Relaxed structures: I-42d AgAlTe2(110) on R-3m Ca2PI(10-14)

3 cells of AgAlTe2(110) on 4 of Ca2PI(10-14), with [1-10] along [1-210]; the film is strained by −1.5% and −4.3% in the plane and +2.6% along its normal. The learned potential PET-MAD placed the film on the substrate, for up to three pairs of terminations. DFT then relaxed up to 6 Å on each side of the interface, with the rest of the substrate held and the rest of the film rigid, and the same atoms of each slab alone.

The interface (27 Ag, 27 Al, 48 Ca, 24 I, 24 P and 54 Te atoms), relaxed in r2SCAN+rVV10:
204
Lattice="-8.578 0 0 -4.289 -17.7756 0 0 0 50.4" pbc="T T F"
I -10.723 -14.771 6.575
I -6.434 -14.771 6.575
Ca -8.578 -12.134 6.622
Ca -4.289 -12.134 6.622
I -6.434 -5.883 6.575
I -2.145 -5.883 6.575
Ca -8.578 -3.246 6.622
Ca -4.289 -3.246 6.622
P -10.723 -10.387 6.71
P -6.434 -10.387 6.71
P -6.434 -1.499 6.71
P -2.144 -1.499 6.71
Ca -8.578 -17.408 6.933
Ca -4.289 -17.408 6.933
Ca -8.578 -8.52 6.933
Ca -4.289 -8.52 6.933
Ca -10.723 -10.132 9.534
Ca -6.434 -10.132 9.534
Ca -6.434 -1.244 9.534
Ca -2.145 -1.244 9.534
P -8.578 -17.155 9.764
P -4.289 -17.155 9.764
I -8.579 -12.731 9.794
I -4.29 -12.731 9.794
P -8.578 -8.267 9.764
P -4.289 -8.267 9.764
I -8.579 -3.843 9.794
I -4.29 -3.843 9.794
Ca -10.722 -15.301 9.969
Ca -6.433 -15.301 9.969
Ca -6.433 -6.414 9.969
Ca -2.144 -6.414 9.969
Ca -8.578 -16.955 12.588
Ca -4.289 -16.955 12.588
Ca -8.578 -8.068 12.588
Ca -4.289 -8.068 12.588
P -10.723 -15.097 12.832
P -6.434 -15.097 12.832
I -10.723 -10.653 12.832
I -6.434 -10.653 12.832
P -6.434 -6.209 12.832
P -2.144 -6.209 12.832
I -6.434 -1.765 12.832
I -2.144 -1.765 12.832
Ca -8.578 -13.239 13.076
Ca -4.289 -13.239 13.076
Ca -8.578 -4.351 13.076
Ca -4.289 -4.351 13.076
Ca -10.723 -14.886 15.672
Ca -6.434 -14.886 15.672
Ca -6.434 -5.998 15.672
Ca -2.144 -5.998 15.672
I -8.578 -17.471 15.916
I -4.289 -17.471 15.916
P -8.578 -13.027 15.916
P -4.289 -13.027 15.916
I -8.578 -8.583 15.916
I -4.289 -8.583 15.916
P -8.578 -4.139 15.916
P -4.289 -4.139 15.916
Ca -10.723 -11.169 16.16
Ca -6.434 -11.169 16.16
Ca -6.434 -2.281 16.16
Ca -2.144 -2.281 16.16
Ca -8.57 -3.954 18.718
Ca -4.287 -3.962 18.705
Ca -8.586 -12.787 18.774
Ca -4.285 -12.787 18.8
I -6.449 -6.551 18.906
I -2.122 -6.562 18.886
P -10.721 -10.902 18.998
P -6.438 -10.922 19.028
P -6.419 -2.084 18.993
P -2.147 -2.086 18.997
I -10.694 -15.488 19.066
I -6.468 -15.478 19.09
Ca -8.568 -9.072 19.182
Ca -4.299 -9.046 19.169
Ca -8.572 -0.266 19.261
Ca -4.282 -0.312 19.353
I -8.582 -4.599 21.815
I -4.259 -4.554 21.759
Ca -10.777 -10.671 21.86
Ca -6.376 -10.697 21.909
P -4.301 -8.654 21.929
Ca -6.485 -2.1 21.866
Ca -2.06 -2.091 21.858
I -8.646 -13.277 21.958
I -4.266 -13.287 22
P -8.552 -8.657 22.028
P -8.562 -0.129 22.087
Ca -2.193 -6.873 22.182
Ca -10.747 -16.116 22.345
Ca -6.368 -6.847 22.306
Ca -6.36 -16.116 22.382
P -4.269 -0.258 22.471
Al -8.694 -8.771 24.349
Ag -8.473 -1.23 24.337
Ag -4.223 -8.217 24.417
Al -4.365 -1.471 24.564
Te -6.382 -3.084 24.781
Te -2.178 -3.018 24.848
Ag -9.529 -12.736 24.912
Te -6.883 -14.619 24.957
Te -10.747 -10.18 24.96
Te -6.447 -9.877 25.058
Te -10.961 -15.114 25.236
Te -8.644 -6.415 25.933
Al -4.681 -14.261 26.08
Al -2.126 -4.867 26.725
Te -4.196 -6.54 26.836
Ag -6.192 -16.395 26.889
Ag -6.409 -4.826 26.985
Te -4.12 -0.344 26.976
Te -8.454 -0.434 27.18
Al -10.572 -16.775 27.261
Te -8.511 -12.317 27.526
Te -4.189 -12.155 27.467
Al -6.412 -10.845 27.479
Ag -10.469 -10.404 27.673
Ag -8.68 -7.952 28.167
Te -2.019 -3.654 29.122
Al -4.358 -7.655 29.301
Ag -4.196 -1.915 29.336
Te -10.712 -15.339 29.411
Te -6.508 -9.125 29.43
Te -6.497 -3.486 29.447
Al -8.619 -1.933 29.384
Te -6.603 -15.418 29.528
Ag -4.417 -13.861 29.566
Al -8.632 -13.847 29.563
Te -10.721 -8.921 29.841
Te -8.672 -12.327 31.63
Te -4.383 -6.402 31.63
Te -8.672 -0.476 31.63
Al -6.453 -16.71 31.73
Al -10.742 -10.785 31.73
Al -6.453 -4.859 31.73
Ag -10.722 -16.677 31.752
Te -4.216 -12.36 31.828
Ag -6.433 -10.752 31.752
Te -8.505 -6.435 31.828
Ag -2.144 -4.827 31.752
Te -4.216 -0.51 31.828
Te -6.359 -15.322 33.941
Te -10.648 -9.397 33.941
Te -6.359 -3.472 33.941
Ag -8.576 -13.715 34.015
Al -4.306 -13.748 34.039
Al -8.595 -7.823 34.039
Ag -4.287 -7.79 34.015
Ag -8.576 -1.865 34.015
Al -4.306 -1.897 34.039
Te -10.815 -15.29 34.138
Te -6.526 -9.365 34.138
Te -2.237 -3.44 34.138
Te -4.383 -12.327 36.23
Te -8.672 -6.402 36.23
Te -4.383 -0.476 36.23
Al -10.742 -16.71 36.33
Al -6.453 -10.785 36.33
Al -2.164 -4.859 36.33
Ag -6.433 -16.677 36.352
Te -8.505 -12.36 36.428
Ag -10.722 -10.752 36.352
Te -4.216 -6.435 36.428
Ag -6.433 -4.827 36.352
Te -8.505 -0.51 36.428
Te -10.648 -15.322 38.541
Te -6.359 -9.397 38.541
Te -2.07 -3.472 38.541
Al -8.595 -13.748 38.639
Ag -4.287 -13.715 38.615
Ag -8.576 -7.79 38.615
Al -4.306 -7.823 38.639
Al -8.595 -1.897 38.639
Ag -4.287 -1.865 38.615
Te -6.526 -15.29 38.738
Te -10.815 -9.365 38.738
Te -6.526 -3.44 38.738
Te -8.6 -12.201 40.719
Te -4.311 -6.276 40.719
Te -8.601 -0.351 40.719
Al -6.525 -16.774 40.917
Al -10.814 -10.849 40.917
Al -6.525 -4.923 40.917
Te -4.407 -12.286 40.983
Te -8.696 -6.361 40.983
Te -4.407 -0.435 40.983
Ag -10.829 -16.232 41.249
Ag -6.54 -10.306 41.249
Ag -2.251 -4.381 41.249
Al -4.126 -14.352 42.532
Ag -8.739 -14.238 42.485
Al -8.415 -8.426 42.532
Ag -4.449 -8.312 42.485
Al -4.126 -2.501 42.532
Ag -8.739 -2.387 42.485
Te -6.347 -15.499 43.172
Te -10.636 -9.574 43.172
Te -6.347 -3.649 43.172
Te -10.804 -15.301 43.852
Te -6.515 -9.376 43.852
Te -2.226 -3.451 43.852

The strained slab of I-42d AgAlTe2(110) alone (27 Ag, 27 Al and 54 Te atoms), relaxed in r2SCAN+rVV10:
108
Lattice="-8.578 0 0 -4.289 -17.7756 0 0 0 33.6" pbc="T T F"
Te -6.389 -15.31 6.969
Te -10.678 -9.386 6.97
Te -6.389 -3.461 6.97
Te -10.832 -15.53 7.662
Te -6.544 -9.604 7.662
Te -2.254 -3.679 7.662
Al -4.486 -14.387 8.298
Al -8.775 -8.461 8.298
Al -4.486 -2.537 8.298
Ag -8.447 -14.299 8.371
Ag -4.159 -8.374 8.37
Ag -8.448 -2.449 8.371
Ag -6.376 -16.28 9.545
Ag -10.665 -10.355 9.545
Ag -6.376 -4.43 9.545
Te -4.196 -12.319 9.845
Te -8.485 -6.394 9.845
Te -4.196 -0.469 9.845
Al -10.671 -16.818 9.913
Al -6.382 -10.892 9.913
Al -2.093 -4.967 9.913
Te -8.603 -12.248 10.112
Te -4.314 -6.323 10.112
Te -8.603 -0.398 10.112
Te -10.662 -15.362 12.109
Te -6.373 -9.437 12.109
Te -2.084 -3.512 12.109
Al -8.631 -13.76 12.24
Ag -4.304 -13.74 12.221
Ag -8.593 -7.815 12.221
Al -4.343 -7.835 12.241
Al -8.632 -1.91 12.24
Ag -4.304 -1.89 12.221
Te -6.55 -15.325 12.252
Te -10.839 -9.399 12.252
Te -6.55 -3.474 12.252
Te -8.681 -12.325 14.409
Te -4.392 -6.399 14.409
Te -8.681 -0.474 14.409
Ag -10.731 -16.675 14.532
Al -6.462 -16.708 14.509
Al -10.751 -10.782 14.509
Ag -6.442 -10.749 14.532
Al -6.462 -4.857 14.509
Ag -2.153 -4.824 14.532
Te -4.224 -12.358 14.607
Te -8.513 -6.433 14.607
Te -4.224 -0.508 14.607
Te -6.368 -15.32 16.721
Te -10.657 -9.395 16.721
Te -6.368 -3.469 16.721
Ag -8.585 -13.713 16.794
Al -4.314 -13.745 16.819
Al -8.604 -7.82 16.819
Ag -4.296 -7.788 16.794
Ag -8.585 -1.863 16.794
Al -4.314 -1.895 16.819
Te -10.824 -15.288 16.918
Te -6.535 -9.363 16.918
Te -2.246 -3.437 16.918
Te -4.392 -12.325 19.009
Te -8.681 -6.399 19.009
Te -4.392 -0.474 19.009
Al -10.751 -16.708 19.109
Ag -6.442 -16.675 19.131
Al -6.462 -10.782 19.109
Ag -10.731 -10.749 19.131
Al -2.172 -4.857 19.109
Ag -6.442 -4.824 19.131
Te -8.513 -12.358 19.207
Te -4.224 -6.433 19.207
Te -8.513 -0.508 19.207
Te -10.657 -15.32 21.32
Te -6.368 -9.395 21.32
Te -2.079 -3.469 21.32
Al -8.604 -13.745 21.419
Ag -4.296 -13.713 21.394
Ag -8.585 -7.788 21.394
Al -4.314 -7.82 21.419
Al -8.603 -1.895 21.419
Ag -4.296 -1.863 21.394
Te -6.535 -15.288 21.517
Te -10.824 -9.363 21.517
Te -6.535 -3.437 21.517
Te -8.609 -12.199 23.498
Te -4.32 -6.274 23.498
Te -8.609 -0.349 23.498
Al -6.534 -16.772 23.696
Al -10.823 -10.846 23.696
Al -6.534 -4.921 23.696
Te -4.416 -12.284 23.763
Te -8.705 -6.358 23.763
Te -4.416 -0.433 23.763
Ag -10.838 -16.229 24.028
Ag -6.549 -10.304 24.028
Ag -2.26 -4.379 24.028
Al -4.134 -14.349 25.311
Ag -8.747 -14.235 25.264
Al -8.423 -8.424 25.311
Ag -4.458 -8.31 25.264
Al -4.134 -2.499 25.311
Ag -8.747 -2.385 25.264
Te -6.356 -15.497 25.952
Te -10.645 -9.572 25.952
Te -6.356 -3.647 25.952
Te -10.813 -15.299 26.631
Te -6.524 -9.374 26.631
Te -2.235 -3.449 26.631
